Relaxed point defects in SmZnAsO (P4/nmm)

Each is one defect in a periodic cell, named by the atoms that it adds and removes. Nearby atoms may have rearranged, and its site needn't be the most stable one. Unless it was free, the lattice is the bulk crystal's, which may come from another functional.

Sm in place of one O atom (As16O15Sm17Zn16, charge -1), relaxed in r2SCAN:
64
Lattice="-7.9906 -7.9906 0 7.9906 -7.9906 0 0 -7.9906 8.9715" pbc="T T T"
Zn -2.963 -12.951 0.011
Zn -1.004 -10.982 0.009
Zn 1.045 -8.984 0.036
Zn 5.025 -9.021 0.012
Zn 3.038 -6.989 0.045
Zn 1.046 -4.998 0.035
Zn -1.005 -3.001 0.007
Zn 3.05 -11.026 0.088
Zn -4.939 -10.94 0.084
Zn -3.006 -8.992 0.09
Zn -3.007 -4.987 0.092
Sm 0.976 -14.979 1.587
As -0.967 -8.969 1.58
As 3.035 -8.987 1.593
As -0.966 -5.011 1.579
As 3.035 -4.991 1.591
As -1.056 -12.885 1.651
As 6.935 -9.085 1.65
As 3.081 -12.939 1.758
As -4.911 -9.03 1.757
Sm 1.008 -6.993 3.334
Sm -2.895 -14.983 3.428
Sm 1.016 -11.058 3.426
Sm -2.989 -10.976 3.364
Sm 4.999 -11 3.362
Sm -6.975 -10.918 3.423
Sm -3.026 -6.994 3.388
Sm 1.134 -14.984 4.217
O -1.012 -18.995 4.529
O -2.989 -16.987 4.535
O -2.989 -12.979 4.538
O 4.984 -13.005 4.546
O -4.963 -11.023 4.534
O -1.011 -10.972 4.532
O 3.028 -10.955 4.537
O -3.006 -8.971 4.547
O 1.004 -8.992 4.475
O -0.985 -6.993 4.488
O 3.009 -6.993 4.465
O 1.003 -4.993 4.474
O 1.03 -17.142 4.832
O -1.079 -14.983 4.792
O 1.03 -12.825 4.834
Sm -5.005 -13.012 5.639
Sm 7.003 -13.005 5.642
Sm -0.987 -8.971 5.644
Sm 2.987 -8.965 5.639
Sm -1.086 -17.08 5.787
Sm -1.086 -12.886 5.791
Sm 3.108 -17.155 5.872
Sm 3.108 -12.814 5.873
As -7.034 -14.989 7.328
As 4.92 -14.983 7.336
As 1.031 -18.952 7.406
As -2.982 -18.941 7.389
As -2.962 -14.982 7.406
As 1.056 -14.984 7.398
As -2.984 -11.025 7.392
As 1.031 -11.015 7.408
Zn -4.883 -14.99 8.83
Zn 6.842 -14.985 8.79
Zn 1.034 -20.829 8.879
Zn 1.026 -9.136 8.878
Zn -0.963 -14.981 8.965

Sm in place of one O atom (As16O15Sm17Zn16, charge +2, atomic moments summing to 1.8 μB), loosely relaxed in r2SCAN:
64
Lattice="-7.9906 -7.9906 0 7.9906 -7.9906 0 0 -7.9906 8.9715" pbc="T T T"
Zn 0.995 -8.974 0.031
Zn -4.996 -6.993 0.007
Zn 2.977 -6.994 0.034
Zn 0.994 -5.011 0.037
Zn 2.978 -11.05 0.132
Zn -5.003 -10.925 0.137
Zn -1.023 -6.995 0.058
Zn -3.05 -8.919 0.174
Zn -3.056 -5.07 0.159
As -1.172 -12.772 1.443
As 6.825 -9.2 1.436
As -0.99 -8.951 1.643
As 2.987 -8.988 1.588
As -0.998 -5.032 1.638
As 2.988 -4.998 1.589
As 2.905 -13.058 1.723
As -5.086 -8.915 1.727
Sm 0.415 -14.981 1.988
Sm -2.979 -14.982 3.273
Sm -2.929 -10.995 3.347
Sm 5.062 -10.98 3.344
Sm -6.915 -11.007 3.418
Sm 1.076 -10.965 3.417
Sm -2.874 -6.994 3.405
Sm 1.014 -6.991 3.359
O -0.752 -14.983 4.185
O -0.959 -18.964 4.52
O -2.916 -16.916 4.471
O -4.958 -14.983 4.462
O -6.952 -12.999 4.539
O -2.917 -13.05 4.475
O -4.894 -11.095 4.512
O -0.958 -11.001 4.521
O 3.098 -10.88 4.51
O 1.039 -8.975 4.539
Sm 1.63 -14.983 4.584
O 5.02 -12.969 4.556
O -2.971 -9.006 4.56
O -0.949 -6.992 4.576
O 1.161 -17.139 4.763
O 1.162 -12.825 4.76
Sm -0.976 -16.984 5.626
Sm -0.975 -12.982 5.625
Sm -4.924 -13.058 5.66
Sm 7.051 -12.968 5.677
Sm -0.939 -9.007 5.679
Sm 3.068 -8.917 5.657
Sm 3.215 -17.35 5.936
Sm 3.217 -12.615 5.934
As 4.82 -14.984 7.265
As 1.033 -18.971 7.411
As -2.998 -18.82 7.448
As -3.005 -14.988 7.448
As 0.954 -14.981 7.434
As -3.003 -11.146 7.446
As 1.039 -10.998 7.413
As -7.051 -14.978 7.527
Zn 6.707 -14.977 8.747
Zn -0.993 -18.804 8.932
Zn 4.881 -17.031 8.881
Zn 4.88 -12.933 8.88
Zn -0.993 -11.16 8.925
Zn 0.958 -9.132 8.944
Zn 0.953 -20.829 8.953

Sm in place of one O atom (As16O15Sm17Zn16, charge +4, atomic moments summing to 0.5 μB), loosely relaxed in r2SCAN:
64
Lattice="-7.9906 -7.9906 0 7.9906 -7.9906 0 0 -7.9906 8.9715" pbc="T T T"
Zn 2.986 -11.04 0.066
Zn -5.003 -10.936 0.059
Zn 1.005 -9.076 0.148
Zn -3.039 -8.93 0.093
Zn 3.038 -6.995 0.115
Zn -3.036 -5.046 0.096
Zn 1.004 -4.911 0.147
Zn -1.126 -6.992 0.157
As -1.099 -12.962 1.431
As 6.896 -9.012 1.431
As 2.933 -13.036 1.648
As 3.042 -9.027 1.607
As -5.059 -8.939 1.643
As 3.046 -4.959 1.603
As -1.037 -9.003 1.656
As -1.036 -4.981 1.658
Sm 0.682 -14.984 2.253
Sm -2.942 -14.982 3.306
Sm -2.947 -11.014 3.303
Sm 5.045 -10.96 3.302
Sm 1.005 -6.993 3.316
Sm -6.928 -11.012 3.395
Sm 1.064 -10.962 3.396
Sm -2.974 -6.992 3.412
O -0.704 -14.983 4.353
O 3.035 -6.993 4.415
O -0.975 -18.977 4.475
O -2.918 -16.928 4.474
O -6.962 -13.006 4.494
O -2.918 -13.036 4.474
O 4.978 -12.957 4.522
O -4.909 -11.11 4.484
O -0.975 -10.989 4.475
O 3.083 -10.866 4.484
O -3.014 -9.017 4.523
O 1.029 -8.968 4.496
O -0.996 -6.992 4.495
O 1.133 -17.121 4.725
O 1.134 -12.847 4.724
Sm 1.432 -14.984 5.096
Sm -4.953 -13.08 5.627
Sm 7.034 -12.988 5.615
Sm -0.956 -8.987 5.615
Sm 3.039 -8.897 5.627
Sm -1.048 -17.09 5.671
Sm -1.048 -12.875 5.67
Sm 3.223 -17.419 5.882
Sm 3.224 -12.547 5.882
As 4.8 -14.986 7.238
As 1.008 -18.984 7.417
As -2.974 -18.864 7.442
As -7.018 -14.983 7.392
As -2.982 -14.98 7.408
As -2.974 -11.094 7.446
As 1.006 -10.983 7.415
As 0.926 -14.982 7.705
Zn 6.822 -14.982 8.7
Zn 0.992 -20.925 8.893
Zn 4.906 -16.99 8.872
Zn -4.985 -14.981 8.915
Zn 4.906 -12.972 8.86
Zn 0.993 -9.04 8.889
Zn -0.989 -18.895 8.965
Zn -0.988 -11.07 8.966

Sm in place of one As atom (As15O16Sm17Zn16, charge +2), loosely relaxed in r2SCAN:
64
Lattice="-7.9906 -7.9906 0 7.9906 -7.9906 0 0 -7.9906 8.9715" pbc="T T T"
Zn -0.98 -14.985 0.006
Zn 0.987 -12.961 0.035
Zn -5.041 -6.99 0.029
Zn 0.99 -1.03 0.037
Zn -0.953 -10.962 0.106
Zn 2.947 -10.967 0.074
Zn -2.996 -8.9 0.075
Zn 4.981 -8.903 0.083
Zn -2.996 -5.085 0.081
Zn 4.984 -5.082 0.093
Zn -0.95 -3.031 0.096
Zn 2.95 -3.029 0.088
As -0.986 -8.911 1.538
As 2.974 -8.949 1.549
As -0.984 -5.077 1.538
As 2.972 -5.044 1.556
As -0.955 -13.024 1.666
As 2.947 -13.01 1.664
As -5.041 -8.966 1.662
As 7.033 -8.957 1.66
Sm 1.052 -14.988 3.042
Sm -2.993 -10.999 3.231
Sm 4.997 -10.979 3.234
Sm 1.003 -6.997 3.264
Sm -2.979 -14.986 3.375
Sm 1.003 -11.049 3.412
Sm -6.989 -10.932 3.409
Sm -2.982 -6.996 3.366
O -3.047 -12.959 4.449
O 5.055 -12.96 4.434
O -2.939 -9.021 4.437
O 4.945 -9.019 4.449
O -4.964 -10.999 4.467
O -1.023 -10.982 4.463
O 3.028 -10.98 4.469
O 6.969 -11 4.462
O 1 -9.009 4.461
O -0.981 -6.996 4.474
O 2.985 -6.995 4.458
O 1 -4.982 4.458
O 2.972 -14.984 4.73
O 1.005 -16.883 4.797
O -0.991 -14.984 4.812
O 1.005 -13.083 4.802
Sm -5.038 -13.021 5.618
Sm 7.036 -13.018 5.62
Sm -0.956 -8.965 5.621
Sm 2.955 -8.96 5.619
Sm -1.26 -17.174 5.726
Sm 3.259 -17.167 5.709
Sm -1.265 -12.795 5.731
Sm 3.266 -12.802 5.708
Sm 1 -14.983 6.057
As 0.991 -18.924 7.432
As -7.001 -14.986 7.425
As -3.163 -14.981 7.395
As 5.113 -14.981 7.391
As 1.001 -11.051 7.434
As -2.991 -18.984 7.543
As -2.99 -10.988 7.539
Zn -0.859 -14.988 8.552
Zn 2.843 -14.984 8.597
Zn 0.995 -16.788 8.887
Zn 0.996 -13.189 8.889

Sm in place of one As atom (As15O16Sm17Zn16, charge +4), loosely relaxed in r2SCAN:
64
Lattice="-7.9906 -7.9906 0 7.9906 -7.9906 0 0 -7.9906 8.9715" pbc="T T T"
Zn 0.988 -12.977 0.015
Zn 2.95 -10.981 0.043
Zn -0.885 -6.994 0.006
Zn 2.951 -3.003 0.041
Zn 0.989 -1.011 0.018
Zn -0.956 -10.985 0.053
Zn -2.99 -8.945 0.063
Zn 4.987 -8.941 0.059
Zn -2.989 -5.041 0.064
Zn 4.985 -5.043 0.059
Zn -0.955 -3.001 0.052
As -0.974 -13.023 1.631
As 2.963 -13.015 1.627
As -5.028 -8.965 1.629
As -0.956 -8.96 1.578
As 2.955 -8.974 1.566
As 7.018 -8.956 1.632
As -0.954 -5.028 1.575
As 2.954 -5.012 1.565
Sm 1.06 -14.986 3.042
Sm -3.002 -10.995 3.208
Sm 4.991 -10.987 3.208
Sm 1.008 -6.996 3.319
Sm -2.961 -14.985 3.395
Sm -6.982 -10.984 3.374
Sm 1.008 -10.999 3.368
Sm -3.008 -6.996 3.366
O -3.029 -12.962 4.436
O 5.029 -12.96 4.415
O -4.965 -11.028 4.437
O 3.025 -10.953 4.433
O 6.967 -11.035 4.418
O -1.023 -10.948 4.414
O -2.964 -9.022 4.419
O 4.963 -9.02 4.436
O -6.989 -12.982 4.488
O 1.004 -9.002 4.486
O -1.013 -6.997 4.482
O 3.01 -6.997 4.478
O 2.895 -14.985 4.75
O 1 -16.898 4.801
O -0.91 -14.986 4.828
O 1.003 -13.074 4.804
Sm -5.018 -13.017 5.619
Sm 7.015 -13.019 5.611
Sm -0.973 -8.966 5.609
Sm 2.973 -8.966 5.621
Sm -1.228 -17.243 5.675
Sm 3.229 -17.201 5.668
Sm 3.236 -12.767 5.667
Sm -1.229 -12.727 5.672
Sm 0.969 -14.987 6.059
As 0.994 -18.916 7.413
As -7.006 -14.987 7.406
As -2.909 -14.984 7.407
As 4.885 -14.986 7.397
As 0.995 -11.052 7.41
As -2.994 -18.983 7.504
As -2.996 -10.987 7.504
Zn 0.994 -16.85 8.928
Zn 0.995 -13.117 8.922
Zn -4.976 -14.986 8.965
Zn 2.867 -14.985 8.96
Zn 6.957 -14.987 8.964

Sm in place of one As atom (As15O16Sm17Zn16, charge -2, atomic moments summing to 1.3 μB), loosely relaxed in r2SCAN:
64
Lattice="-7.9906 -7.9906 0 7.9906 -7.9906 0 0 -7.9906 8.9715" pbc="T T T"
Zn -0.969 -14.986 -0.001
Zn -5.002 -6.996 0.002
Zn 0.996 -13.095 0.071
Zn -0.934 -10.967 0.081
Zn 2.932 -10.988 0.059
Zn -2.988 -8.923 0.11
Zn 4.966 -8.922 0.095
Zn -2.92 -5.073 0.1
Zn 4.928 -5.066 0.086
Zn -0.939 -3.039 0.071
Zn 2.92 -3.03 0.052
As -0.988 -13.017 1.64
As 2.983 -13.011 1.641
As -1.002 -8.98 1.594
As 2.971 -8.998 1.567
As -5.06 -8.942 1.636
As 7.032 -8.94 1.627
As 3.011 -4.918 1.647
As -1.007 -4.933 1.657
Sm 1.005 -6.987 3.2
Sm 1.011 -14.948 3.269
Sm 5.015 -10.952 3.262
Sm -3.029 -10.948 3.259
Sm -2.957 -14.958 3.359
Sm 1.003 -10.99 3.351
Sm -6.991 -10.936 3.375
Sm -3.026 -6.971 3.375
O -1.022 -10.925 4.442
O -0.983 -6.985 4.441
O 2.987 -6.987 4.433
O 1.002 -5.005 4.435
O 5.034 -12.954 4.465
O -3.041 -12.946 4.463
O -4.999 -10.986 4.497
O 6.99 -10.992 4.49
O 3.016 -10.935 4.454
O -2.983 -8.966 4.475
O 1.002 -8.962 4.457
O 4.975 -8.975 4.472
O 0.997 -12.975 4.622
O 0.994 -16.901 4.692
O -0.983 -14.947 4.672
O 2.957 -14.944 4.686
Sm -5.036 -13.012 5.606
Sm 7.03 -13.007 5.609
Sm -0.972 -8.945 5.607
Sm 2.971 -8.943 5.61
Sm -1.145 -17.106 5.719
Sm 3.127 -17.097 5.725
Sm -1.177 -12.783 5.685
Sm 3.162 -12.793 5.699
Sm 0.979 -14.893 6.29
As 0.984 -19.231 7.403
As -6.968 -15.051 7.391
As -3.052 -14.97 7.429
As 5.11 -14.964 7.405
As 0.978 -11.016 7.396
As -3.004 -18.957 7.51
As -2.999 -10.976 7.504
Zn 1.044 -16.909 8.4
Zn 2.776 -15.12 8.58
Zn -0.732 -15.16 8.654
Zn 1.004 -13.293 8.866
Zn 0.988 -9.033 8.953

Sm in place of one As atom (As15O16Sm17Zn16, charge -4), loosely relaxed in r2SCAN:
64
Lattice="-7.9906 -7.9906 0 7.9906 -7.9906 0 0 -7.9906 8.9715" pbc="T T T"
Zn -0.952 -14.983 0.041
Zn 0.99 -13.048 0.048
Zn -6.995 -8.928 0.046
Zn -4.982 -6.992 0.002
Zn -0.94 -10.93 0.09
Zn 2.902 -10.938 0.065
Zn -2.932 -8.915 0.113
Zn 4.943 -8.927 0.106
Zn -2.94 -5.063 0.116
Zn 4.92 -5.067 0.097
Zn -0.913 -3.077 0.094
Zn 2.909 -3.035 0.068
As -0.983 -13.018 1.649
As 2.957 -13.022 1.64
As -5.03 -8.95 1.641
As -1.049 -9.051 1.69
As 3.017 -9.049 1.658
As 7.022 -8.965 1.651
As -1.053 -4.951 1.696
As 3.007 -4.928 1.658
Sm 1.005 -6.996 3.163
Sm 1.005 -14.986 3.29
Sm -3.012 -10.987 3.288
Sm 4.979 -10.996 3.284
Sm -2.937 -14.986 3.393
Sm -7.002 -10.979 3.352
Sm 0.983 -11.003 3.353
Sm -3.043 -6.994 3.405
O -0.985 -6.996 4.437
O 2.986 -6.995 4.438
O -3.022 -12.971 4.509
O 5.004 -12.997 4.518
O -5.008 -11.033 4.489
O 6.979 -11.041 4.49
O -1.013 -10.945 4.497
O 2.983 -10.948 4.484
O -2.988 -8.984 4.516
O 0.998 -8.957 4.451
O 4.968 -9.012 4.506
O 0.999 -5.033 4.452
O 0.987 -16.967 4.624
O 0.986 -13.005 4.623
O -0.987 -14.988 4.703
O 2.942 -14.985 4.715
Sm -5.036 -13.034 5.622
Sm 7.022 -13.034 5.621
Sm -0.969 -8.949 5.62
Sm 2.953 -8.948 5.618
Sm -1.135 -17.164 5.732
Sm 3.093 -17.155 5.727
Sm -1.135 -12.814 5.738
Sm 3.093 -12.815 5.723
Sm 0.975 -14.984 6.333
As 0.963 -19.173 7.408
As -6.96 -14.985 7.401
As 5.136 -14.985 7.436
As 0.97 -10.799 7.405
As -3.019 -18.976 7.517
As -2.996 -14.984 7.454
As -3.008 -10.989 7.524
Zn 1.022 -16.813 8.41
Zn 1.131 -13.16 8.404
Zn 2.776 -15.035 8.531
Zn -0.626 -14.931 8.716

Sm in place of one As atom (As15O16Sm17Zn16, charge +3, atomic moments summing to 0.5 μB), loosely relaxed in r2SCAN:
64
Lattice="-7.9906 -7.9906 0 7.9906 -7.9906 0 0 -7.9906 8.9715" pbc="T T T"
Zn 0.988 -12.972 0.025
Zn 0.988 -1.018 0.03
Zn -0.954 -10.978 0.082
Zn 2.949 -10.977 0.051
Zn -2.994 -8.927 0.061
Zn 4.986 -8.926 0.069
Zn -2.995 -5.066 0.074
Zn 4.986 -5.065 0.081
Zn -0.952 -3.02 0.088
Zn 2.95 -3.012 0.058
As 2.962 -8.955 1.546
As -0.968 -8.928 1.544
As -0.969 -5.066 1.548
As 2.953 -13.013 1.645
As -5.034 -8.965 1.645
As 2.961 -5.032 1.553
As -0.961 -13.025 1.652
As 7.026 -8.954 1.651
Sm 1.06 -14.988 3.045
Sm -2.999 -10.997 3.221
Sm 4.993 -10.982 3.221
Sm 1.003 -6.996 3.288
Sm -2.968 -14.985 3.392
Sm -6.986 -10.954 3.396
Sm 1.003 -11.027 3.397
Sm -2.999 -6.996 3.37
O -3.039 -12.958 4.445
O 5.041 -12.957 4.426
O -1.025 -10.966 4.441
O 6.966 -11.015 4.442
O -2.952 -9.023 4.428
O 4.952 -9.021 4.445
O -4.965 -11.013 4.455
O 3.027 -10.966 4.454
O 1.001 -9.003 4.474
O -0.998 -6.996 4.478
O 2.995 -6.995 4.468
O 1 -4.987 4.473
O 2.94 -14.985 4.749
O 1.004 -16.891 4.804
O -0.956 -14.984 4.832
O 1.003 -13.077 4.807
Sm -5.03 -13.019 5.621
Sm 7.026 -13.018 5.618
Sm -0.966 -8.964 5.617
Sm 2.962 -8.96 5.623
Sm -1.247 -17.208 5.706
Sm 3.248 -17.185 5.696
Sm -1.249 -12.761 5.707
Sm 3.251 -12.784 5.693
Sm 0.987 -14.984 6.062
As 0.989 -18.929 7.419
As -7.004 -14.987 7.413
As -3.048 -14.983 7.395
As 5.012 -14.981 7.392
As 0.992 -11.043 7.421
As -2.991 -18.989 7.522
As -2.987 -10.991 7.523
Zn -0.86 -14.987 8.754
Zn 2.849 -14.98 8.775
Zn 0.998 -16.825 8.891
Zn 0.997 -13.14 8.898
Zn -5.004 -14.985 8.969
Zn 6.985 -14.985 8.963

Sm in place of one As atom (As15O16Sm17Zn16, charge +1, atomic moments summing to 0.7 μB), loosely relaxed in r2SCAN:
64
Lattice="-7.9906 -7.9906 0 7.9906 -7.9906 0 0 -7.9906 8.9715" pbc="T T T"
Zn 0.987 -12.958 0.027
Zn -5.05 -6.994 0.024
Zn 0.99 -1.031 0.035
Zn -5.03 -11.016 0.08
Zn -0.967 -10.955 0.081
Zn 2.959 -10.968 0.065
Zn -2.998 -8.914 0.06
Zn 4.971 -8.927 0.069
Zn -2.997 -5.078 0.068
Zn 4.97 -5.061 0.075
Zn -0.957 -3.035 0.088
As -0.967 -13.017 1.639
As 2.948 -13.008 1.646
As -5.039 -8.968 1.649
As 2.993 -8.979 1.591
As 7.023 -8.96 1.64
As -0.998 -8.927 1.555
As -0.995 -5.065 1.557
As 2.994 -5.013 1.6
Sm 1.029 -14.987 3.168
Sm -2.99 -11.001 3.244
Sm 5.001 -10.977 3.243
Sm 1.002 -6.996 3.274
Sm -2.973 -14.985 3.365
Sm 1.003 -11.047 3.401
Sm -6.987 -10.933 3.403
Sm -2.993 -6.995 3.353
O 5.052 -12.967 4.432
O -2.941 -9.012 4.435
O -3.037 -12.968 4.451
O -4.967 -11.007 4.463
O -1.015 -10.979 4.462
O 3.024 -10.972 4.461
O 6.975 -11.001 4.463
O 0.999 -9.004 4.468
O 4.953 -9.012 4.451
O -0.986 -6.996 4.474
O 2.986 -6.996 4.461
O 0.999 -4.987 4.468
O 1.009 -16.89 4.747
O -0.965 -14.985 4.741
O 2.974 -14.986 4.682
O 1.01 -13.081 4.746
Sm -5.025 -13.018 5.612
Sm 7.025 -13.009 5.616
Sm -0.966 -8.972 5.616
Sm 2.965 -8.963 5.615
Sm -1.205 -17.129 5.704
Sm 3.213 -17.142 5.682
Sm -1.203 -12.841 5.706
Sm 3.216 -12.828 5.677
Sm 1.034 -14.985 6.233
As 0.992 -18.896 7.432
As -7.016 -14.987 7.417
As -3.162 -14.982 7.394
As 5.067 -14.982 7.397
As 1.002 -11.076 7.438
As -2.997 -18.981 7.506
As -2.987 -10.994 7.509
Zn -0.867 -14.986 8.581
Zn 2.85 -14.98 8.688
Zn 1.006 -16.785 8.927
Zn 1.008 -13.184 8.936
Zn 6.996 -14.985 8.968

Sm in place of one As atom (As15O16Sm17Zn16, charge -1, atomic moments summing to 0.7 μB), loosely relaxed in r2SCAN:
64
Lattice="-7.9906 -7.9906 0 7.9906 -7.9906 0 0 -7.9906 8.9715" pbc="T T T"
Zn -0.913 -15.016 0.022
Zn 2.932 -11.003 0.035
Zn 2.929 -3.068 0.028
Zn 1.019 -13.13 0.066
Zn -0.951 -10.985 0.071
Zn -2.983 -8.94 0.07
Zn 4.989 -8.933 0.057
Zn 1.095 -5.364 0.142
Zn -2.917 -5.051 0.076
Zn 4.955 -5.06 0.083
Zn -0.964 -3.092 0.052
As 2.938 -8.973 1.49
As -0.969 -13.031 1.63
As 3.01 -13.025 1.623
As -1.052 -9.026 1.637
As 7.04 -9 1.605
As -5.066 -8.948 1.592
As -1.024 -4.971 1.686
As 3.053 -4.909 1.69
Sm 5.026 -10.951 3.248
Sm -3.095 -10.881 3.237
Sm 1.009 -6.997 3.233
Sm -2.979 -14.951 3.324
Sm 1.003 -14.944 3.319
Sm 1 -10.963 3.299
Sm -7 -10.935 3.383
Sm -3.02 -6.959 3.378
O -3.085 -12.914 4.404
O -1.052 -10.88 4.381
O 3.019 -10.926 4.414
O 4.984 -8.968 4.444
O -0.985 -6.985 4.444
O 2.997 -6.99 4.447
O 1.002 -5.003 4.439
O -1.002 -18.973 4.497
O 5.04 -12.95 4.47
O -5.034 -10.948 4.522
O 1.005 -8.978 4.472
O -3.024 -8.934 4.503
O -0.997 -14.913 4.65
O 0.977 -12.96 4.567
O 0.97 -16.845 4.726
O 2.903 -14.916 4.751
Sm -5.044 -12.993 5.603
Sm 7.028 -13 5.616
Sm -1.226 -12.722 5.551
Sm 2.992 -8.951 5.593
Sm -0.993 -8.929 5.604
Sm -1.131 -17.078 5.709
Sm 3.075 -17.044 5.748
Sm 3.155 -12.781 5.661
Sm 0.859 -14.697 6.46
As 0.965 -19.242 7.416
As -6.907 -15.138 7.399
As -2.9 -14.947 7.409
As 5.181 -14.949 7.414
As 0.941 -11.276 7.393
As -3.023 -18.953 7.48
As -3.008 -10.98 7.468
Zn 1.047 -16.883 8.386
Zn 2.85 -15.104 8.522
Zn -0.732 -15.175 8.906
Zn -4.923 -14.988 8.941
Zn 0.992 -9.131 8.935

Sm in place of one As atom (As15O16Sm17Zn16, charge -3, atomic moments summing to 0.7 μB), loosely relaxed in r2SCAN:
64
Lattice="-7.9906 -7.9906 0 7.9906 -7.9906 0 0 -7.9906 8.9715" pbc="T T T"
Zn -0.952 -14.988 0.032
Zn 0.99 -13.056 0.038
Zn -6.995 -8.941 0.039
Zn -0.934 -10.962 0.087
Zn 2.898 -10.965 0.073
Zn -2.941 -8.919 0.099
Zn 4.956 -8.931 0.108
Zn -2.968 -5.057 0.105
Zn 4.938 -5.074 0.09
Zn -0.93 -3.046 0.089
Zn 2.928 -3.006 0.061
As -0.982 -13.022 1.646
As 2.952 -13.027 1.647
As -1.001 -9.015 1.625
As 2.999 -9.039 1.624
As -5.023 -8.948 1.639
As -1.038 -4.959 1.646
As 2.995 -4.934 1.625
As 7.024 -8.962 1.651
Sm 1.007 -6.994 3.188
Sm 1.007 -14.983 3.285
Sm -3.017 -10.977 3.276
Sm 4.98 -10.999 3.281
Sm -2.941 -14.994 3.387
Sm -6.989 -10.972 3.359
Sm 0.996 -11.002 3.354
Sm -3.049 -6.983 3.416
O -0.988 -6.996 4.44
O 2.992 -6.995 4.437
O -3.025 -12.968 4.486
O 5.005 -12.986 4.512
O -4.995 -11.018 4.498
O 2.991 -10.954 4.482
O 6.983 -11.044 4.472
O -1.018 -10.94 4.471
O -2.995 -8.992 4.502
O 0.999 -8.962 4.453
O 4.968 -9.014 4.496
O 1.006 -5.027 4.452
O 0.996 -16.958 4.639
O 0.98 -13.002 4.634
O -0.989 -14.987 4.693
O 2.935 -14.977 4.732
Sm -5.031 -13.033 5.626
Sm 7.029 -13.032 5.623
Sm 2.958 -8.951 5.621
Sm -0.97 -8.949 5.621
Sm -1.133 -17.172 5.718
Sm 3.103 -17.14 5.748
Sm -1.149 -12.801 5.716
Sm 3.101 -12.811 5.742
Sm 0.951 -14.961 6.321
As 0.969 -19.169 7.404
As -6.955 -14.998 7.398
As -2.998 -14.978 7.444
As 5.131 -14.994 7.429
As 0.965 -10.832 7.404
As -3.005 -18.98 7.508
As -3.014 -10.986 7.514
Zn 0.958 -16.817 8.491
Zn 1.175 -13.173 8.537
Zn 2.767 -15.081 8.572
Zn -0.668 -14.918 8.785
Zn -4.982 -14.983 8.968

Sm in place of one Zn atom (As16O16Sm17Zn15, charge +1), loosely relaxed in r2SCAN:
64
Lattice="-7.9906 -7.9906 0 7.9906 -7.9906 0 0 -7.9906 8.9715" pbc="T T T"
Zn 0.885 -12.869 0.004
Zn 1.001 -8.985 0.004
Zn 4.99 -8.984 0.002
Sm -4.987 -6.984 0.015
Zn 1.003 -4.998 0.004
Zn 4.988 -4.996 0.002
Zn 0.886 -1.11 0.002
Zn -0.913 -6.992 0.082
Zn 6.908 -6.99 0.084
As -1.025 -12.963 1.611
As 3 -12.77 1.594
As -4.991 -9.188 1.595
As -0.976 -9.009 1.611
As 2.996 -8.985 1.559
As 6.968 -9.01 1.609
As -0.976 -4.974 1.608
As 2.995 -4.997 1.558
Sm -3.002 -14.981 3.336
Sm 1.013 -6.99 3.342
Sm 0.985 -14.979 3.372
Sm -6.979 -11.009 3.359
Sm -2.996 -11.005 3.358
Sm 1.01 -10.961 3.359
Sm 4.996 -10.964 3.359
Sm -2.963 -6.989 3.373
O -0.995 -18.974 4.482
O -2.994 -16.962 4.496
O 1.018 -16.978 4.468
O -4.991 -14.98 4.486
O -0.996 -14.98 4.453
O 3.002 -14.98 4.464
O -6.985 -12.999 4.498
O -2.995 -12.999 4.497
O 1.017 -12.981 4.47
O 4.986 -12.984 4.478
O -4.99 -10.991 4.519
O -0.996 -10.988 4.483
O 3 -10.98 4.517
O -3.005 -8.985 4.478
O 1.005 -8.972 4.498
O -0.998 -6.99 4.47
Sm -0.978 -16.971 5.612
Sm 2.999 -16.966 5.628
Sm -4.992 -12.978 5.613
Sm -0.98 -12.991 5.615
Sm 3 -12.995 5.628
Sm 6.978 -12.981 5.62
Sm -1.014 -8.99 5.62
Sm 2.999 -8.993 5.61
As -2.966 -18.997 7.35
As 0.967 -18.955 7.35
As -7.154 -14.978 7.364
As -2.828 -14.984 7.353
As 1.006 -14.982 7.393
As 4.99 -14.98 7.394
As -2.964 -10.964 7.351
As 0.969 -11.009 7.352
Zn 2.996 -18.889 8.834
Zn 2.997 -11.064 8.843
Zn -0.998 -18.978 8.966
Zn -2.88 -17.095 8.967
Zn 2.999 -14.983 8.97
Zn -2.881 -12.866 8.966
Zn -0.996 -10.987 8.966

Zn in place of one O atom (As16O15Sm16Zn17, charge +2), loosely relaxed in r2SCAN:
64
Lattice="-7.9906 -7.9906 0 7.9906 -7.9906 0 0 -7.9906 8.9715" pbc="T T T"
Zn 3.002 -11.03 0.043
Zn -4.988 -10.941 0.044
Zn 1.002 -9.021 0.04
Zn -1.066 -6.993 0.037
Zn 3.011 -6.992 0.014
Zn 1.003 -4.963 0.037
Zn -3.021 -8.94 0.064
Zn -3.023 -5.043 0.063
As -1.033 -12.957 1.528
As 6.957 -9.018 1.527
As 2.971 -13.029 1.635
As -1.006 -8.975 1.606
As 2.996 -9.004 1.581
As -5.018 -8.943 1.637
As -1.007 -5.012 1.604
As 2.997 -4.979 1.58
Sm 0.726 -14.983 2.795
Sm -3.036 -14.984 3.292
Sm -2.973 -11.013 3.332
Sm 5.016 -10.963 3.33
Sm 0.968 -6.992 3.33
Sm 1.032 -11.024 3.371
Sm -6.959 -10.949 3.371
Sm -3.037 -6.991 3.448
O -0.965 -14.983 4.347
O 2.979 -6.993 4.445
O -0.979 -18.942 4.48
O -2.981 -16.955 4.466
O 1.088 -16.894 4.54
O 1.088 -13.069 4.537
O -2.981 -13.013 4.466
O 4.961 -12.967 4.529
O -4.967 -11.056 4.489
O -0.978 -11.024 4.481
O 3.024 -10.92 4.49
O -3.029 -9.007 4.527
O 0.997 -8.994 4.478
O -1.024 -6.992 4.501
O 0.997 -4.99 4.478
Zn 1.945 -14.982 5.187
Sm -0.983 -16.936 5.587
Sm -4.988 -13.052 5.62
Sm -0.982 -13.03 5.586
Sm 7.019 -12.968 5.622
Sm -0.972 -9.006 5.621
Sm 3.003 -8.924 5.621
Sm 3.125 -17.306 5.85
Sm 3.122 -12.659 5.851
As 4.944 -14.983 7.343
As 1.013 -19.003 7.411
As -2.966 -18.909 7.433
As -7.012 -14.984 7.387
As -3.004 -14.983 7.388
As -2.963 -11.056 7.432
As 1.012 -10.962 7.409
As 0.968 -14.981 7.47
Zn 4.952 -16.992 8.94
Zn -5.007 -14.983 8.941
Zn 6.92 -14.983 8.87
Zn 4.954 -12.973 8.942
Zn 1.003 -20.975 8.964
Zn -0.983 -18.929 8.967
Zn -0.983 -11.038 8.968
Zn 1.004 -8.991 8.966
